Relaxed structures: I-42d CdGeAs2(110) on Fm-3m CaO(100)

2 cells of CdGeAs2(110) on 8 of CaO(100), with [1-1-1] along [011]; the film is strained by +1.0% and −4.2% in the plane and +1.8% along its normal. The learned potential PET-MAD placed the film on the substrate, for up to three pairs of terminations. DFT then relaxed up to 6 Å on each side of the interface, with the rest of the substrate held and the rest of the film rigid, and the same atoms of each slab alone.

The interface (44 As, 64 Ca, 22 Cd, 22 Ge and 64 O atoms), relaxed in r2SCAN+rVV10:
216
Lattice="-6.7783 0 0 -3.3892 -13.5567 0 0 0 56" pbc="T T F"
Ca -8.472 -11.865 7.15
Ca -5.083 -11.865 7.15
O -6.779 -10.171 7.181
O -3.39 -10.171 7.181
Ca -8.472 -8.476 7.15
Ca -5.083 -8.476 7.15
O -6.779 -6.781 7.181
O -3.39 -6.781 7.181
Ca -5.083 -5.087 7.15
Ca -1.694 -5.087 7.15
O -6.779 -3.392 7.181
O -3.39 -3.392 7.181
Ca -5.083 -1.698 7.15
Ca -1.694 -1.698 7.15
O -3.39 -0.003 7.181
O -0.001 -0.003 7.181
O -8.474 -11.862 9.526
O -5.085 -11.862 9.526
Ca -6.778 -10.169 9.516
Ca -3.389 -10.169 9.516
O -8.474 -8.473 9.526
O -5.085 -8.473 9.526
Ca -6.778 -6.779 9.516
Ca -3.389 -6.779 9.516
O -5.085 -5.084 9.526
O -1.695 -5.084 9.526
Ca -6.778 -3.39 9.516
Ca -3.389 -3.39 9.516
O -5.085 -1.695 9.526
O -1.695 -1.695 9.526
Ca -6.778 -0.001 9.516
Ca -3.389 -0.001 9.516
Ca -8.473 -11.862 11.908
Ca -5.084 -11.862 11.908
O -6.778 -10.167 11.908
O -3.389 -10.167 11.908
Ca -8.473 -8.473 11.908
Ca -5.084 -8.473 11.908
O -6.778 -6.778 11.908
O -3.389 -6.778 11.908
Ca -5.084 -5.084 11.908
Ca -1.695 -5.084 11.908
O -6.778 -3.389 11.908
O -3.389 -3.389 11.908
Ca -5.084 -1.695 11.908
Ca -1.695 -1.695 11.908
O -3.389 0 11.908
O 0 0 11.908
O -8.473 -11.862 14.305
O -5.084 -11.862 14.305
Ca -6.778 -10.167 14.305
Ca -3.389 -10.167 14.305
O -8.473 -8.473 14.305
O -5.084 -8.473 14.305
Ca -6.778 -6.778 14.305
Ca -3.389 -6.778 14.305
O -5.084 -5.084 14.305
O -1.695 -5.084 14.305
Ca -6.778 -3.389 14.305
Ca -3.389 -3.389 14.305
O -5.084 -1.695 14.305
O -1.695 -1.695 14.305
Ca -3.389 0 14.305
Ca 0 0 14.305
Ca -8.473 -11.862 16.701
Ca -5.084 -11.862 16.701
O -6.778 -10.167 16.701
O -3.389 -10.167 16.701
Ca -8.473 -8.473 16.701
Ca -5.084 -8.473 16.701
O -6.778 -6.778 16.701
O -3.389 -6.778 16.701
Ca -5.084 -5.084 16.701
Ca -1.695 -5.084 16.701
O -6.778 -3.389 16.701
O -3.389 -3.389 16.701
Ca -5.084 -1.695 16.701
Ca -1.695 -1.695 16.701
O -3.389 0 16.701
O 0 0 16.701
O -8.473 -11.862 19.098
O -5.084 -11.862 19.098
Ca -6.778 -10.167 19.098
Ca -3.389 -10.167 19.098
O -8.473 -8.473 19.098
O -5.084 -8.473 19.098
Ca -6.778 -6.778 19.098
Ca -3.389 -6.778 19.098
O -5.084 -5.084 19.098
O -1.695 -5.084 19.098
Ca -6.778 -3.389 19.098
Ca -3.389 -3.389 19.098
O -5.084 -1.695 19.098
O -1.695 -1.695 19.098
Ca -3.389 0 19.098
Ca 0 0 19.098
Ca -8.472 -11.849 21.481
Ca -5.089 -11.833 21.47
O -6.777 -10.17 21.483
O -3.391 -10.161 21.484
Ca -8.464 -8.469 21.479
Ca -5.087 -8.47 21.474
O -6.771 -6.764 21.49
O -3.391 -6.766 21.483
Ca -5.078 -5.079 21.498
Ca -1.699 -5.095 21.463
O -6.761 -3.366 21.516
O -3.406 -3.37 21.53
Ca -5.079 -1.688 21.476
Ca -1.703 -1.689 21.504
O -6.77 -0.015 21.508
O -3.401 -0.01 21.523
O -8.495 -11.869 23.762
O -5.079 -11.835 23.795
O -8.45 -8.46 23.786
O -5.096 -8.48 23.77
O -1.68 -5.102 23.751
O -5.091 -5.042 23.843
Ca -6.85 -3.457 23.846
O -1.695 -1.689 23.81
Ca -6.727 -13.46 23.893
Ca -3.464 -13.443 23.86
Ca -6.793 -10.152 23.9
Ca -3.371 -10.123 23.851
Ca -6.763 -6.796 23.867
Ca -3.382 -6.777 23.858
Ca -3.322 -3.457 23.948
O -5.036 -1.714 24.008
As -5.359 -1.451 25.873
As -3.976 -7.954 26.615
As -1.638 -4.789 26.899
As -6.756 -11.599 26.953
Cd -5.898 -3.771 27.14
Cd -4.417 -10.436 27.417
Ge -1.961 -7.158 27.477
Ge -3.857 -0.439 27.545
As -1.958 -1.376 28.831
Cd -6.193 -0.535 28.921
As -7.187 -8.184 28.966
Ge -7.443 -10.628 29.07
Cd -4.714 -7.166 29.084
Ge -2.227 -3.788 29.065
As -2.927 -11.437 29.292
As -4.549 -4.53 29.252
As -6.316 -11.423 31.099
As -1.175 -4.608 31.102
Cd -2.975 -0.533 31.145
Ge -4.034 -10.662 31.281
Cd -8.188 -7.226 31.259
Ge -5.678 -3.829 31.278
As -3.856 -8.224 31.362
As -5.5 -1.415 31.368
As -2.976 -11.588 33.248
As -4.671 -4.81 33.248
Cd -7.319 -10.638 33.393
Ge -4.812 -7.244 33.377
Cd -2.235 -3.86 33.393
Ge -6.506 -0.465 33.377
As -7.095 -8.018 33.513
As -2.011 -1.239 33.513
As -3.708 -8.019 35.398
As -5.403 -1.24 35.398
Cd -3.929 -10.638 35.518
Ge -8.204 -7.247 35.531
Cd -5.624 -3.86 35.518
Ge -3.121 -0.468 35.531
As -6.364 -11.591 35.66
As -1.28 -4.812 35.66
As -7.213 -8.199 37.537
As -2.129 -1.421 37.537
Ge -7.354 -10.633 37.666
Cd -4.777 -7.249 37.682
Ge -2.27 -3.854 37.666
Cd -6.472 -0.471 37.682
As -2.858 -11.407 37.801
As -4.553 -4.628 37.801
As -6.25 -11.408 39.687
As -1.166 -4.63 39.687
Ge -3.968 -10.636 39.82
Cd -8.166 -7.249 39.807
Ge -5.662 -3.857 39.82
Cd -3.082 -0.471 39.807
As -3.822 -8.201 39.949
As -5.517 -1.423 39.949
As -2.976 -11.588 41.826
As -4.671 -4.81 41.826
Cd -7.319 -10.638 41.971
Ge -4.812 -7.244 41.955
Cd -2.235 -3.86 41.971
Ge -6.506 -0.465 41.955
As -7.095 -8.018 42.09
As -2.011 -1.239 42.09
As -3.714 -7.997 44.006
As -5.408 -1.219 44.006
Cd -3.955 -10.631 44.062
Ge -8.2 -7.232 44.094
Cd -5.65 -3.853 44.062
Ge -3.117 -0.454 44.094
As -6.398 -11.58 44.238
As -1.314 -4.802 44.238
As -7.203 -8.197 46.069
As -2.119 -1.418 46.069
Ge -7.4 -10.631 46.272
Ge -2.316 -3.853 46.272
As -2.906 -11.429 46.36
Cd -4.747 -7.313 46.385
As -4.601 -4.651 46.36
Cd -6.442 -0.534 46.385
Ge -4.243 -10.215 47.939
Ge -5.938 -3.437 47.939
Cd -1.776 -7.024 47.975
Cd -3.471 -0.245 47.975
As -6.415 -11.168 48.43
As -1.331 -4.39 48.43
As -4.005 -8.1 48.859
As -5.7 -1.322 48.859

The strained slab of I-42d CdGeAs2(110) alone (44 As, 22 Cd and 22 Ge atoms), relaxed in r2SCAN+rVV10:
88
Lattice="-6.7783 0 0 -3.3892 -13.5567 0 0 0 35.84" pbc="T T F"
As -3.85 -7.82 6.702
As -5.546 -1.041 6.703
As -6.656 -11.458 7.178
As -1.572 -4.679 7.179
Cd -4.276 -10.257 7.592
Cd -5.971 -3.477 7.593
Ge -1.888 -7.055 7.673
Ge -3.583 -0.276 7.673
As -7.188 -8.116 9.233
Cd -4.687 -7.207 9.201
As -2.105 -1.337 9.232
Cd -6.382 -0.428 9.202
Ge -7.378 -10.562 9.319
Ge -2.295 -3.784 9.319
As -2.877 -11.353 9.514
As -4.572 -4.575 9.514
As -6.271 -11.326 11.355
As -1.187 -4.548 11.355
Ge -3.981 -10.589 11.518
Cd -8.188 -7.168 11.513
Ge -5.676 -3.811 11.518
Cd -3.105 -0.39 11.513
As -3.86 -8.152 11.584
As -5.554 -1.374 11.584
As -2.98 -11.543 13.5
As -4.675 -4.764 13.5
Cd -7.323 -10.592 13.645
Ge -4.815 -7.198 13.629
Cd -2.239 -3.814 13.645
Ge -6.51 -0.419 13.629
As -7.098 -7.972 13.764
As -2.014 -1.194 13.764
As -3.712 -7.973 15.649
As -5.406 -1.195 15.649
Cd -3.933 -10.593 15.769
Ge -8.208 -7.201 15.782
Cd -5.628 -3.814 15.769
Ge -3.124 -0.423 15.782
As -6.368 -11.545 15.912
As -1.284 -4.766 15.912
As -7.216 -8.153 17.788
As -2.133 -1.375 17.788
Ge -7.357 -10.587 17.918
Cd -4.781 -7.203 17.933
Ge -2.273 -3.809 17.918
Cd -6.475 -0.425 17.933
As -2.862 -11.361 18.052
As -4.556 -4.583 18.052
As -6.254 -11.362 19.938
As -1.17 -4.584 19.938
Ge -3.972 -10.59 20.071
Cd -8.169 -7.203 20.058
Ge -5.666 -3.812 20.071
Cd -3.086 -0.425 20.058
As -3.826 -8.156 20.201
As -5.521 -1.377 20.201
As -2.98 -11.543 22.077
As -4.675 -4.764 22.077
Cd -7.323 -10.592 22.222
Ge -4.815 -7.198 22.206
Cd -2.239 -3.814 22.222
Ge -6.51 -0.419 22.206
As -7.098 -7.972 22.341
As -2.014 -1.194 22.341
Cd -3.959 -10.585 24.313
As -3.717 -7.952 24.257
Ge -8.204 -7.187 24.345
Cd -5.654 -3.807 24.313
As -5.412 -1.173 24.257
Ge -3.12 -0.408 24.345
As -6.402 -11.535 24.49
As -1.318 -4.756 24.49
As -7.207 -8.151 26.32
As -2.123 -1.373 26.32
Ge -7.403 -10.585 26.523
Ge -2.32 -3.807 26.523
As -2.91 -11.383 26.611
Cd -4.751 -7.267 26.636
As -4.604 -4.605 26.611
Cd -6.446 -0.489 26.636
Ge -4.247 -10.169 28.19
Cd -1.78 -6.978 28.227
Ge -5.941 -3.391 28.19
Cd -3.475 -0.2 28.227
As -6.419 -11.122 28.681
As -1.335 -4.344 28.681
As -4.009 -8.055 29.11
As -5.703 -1.276 29.11
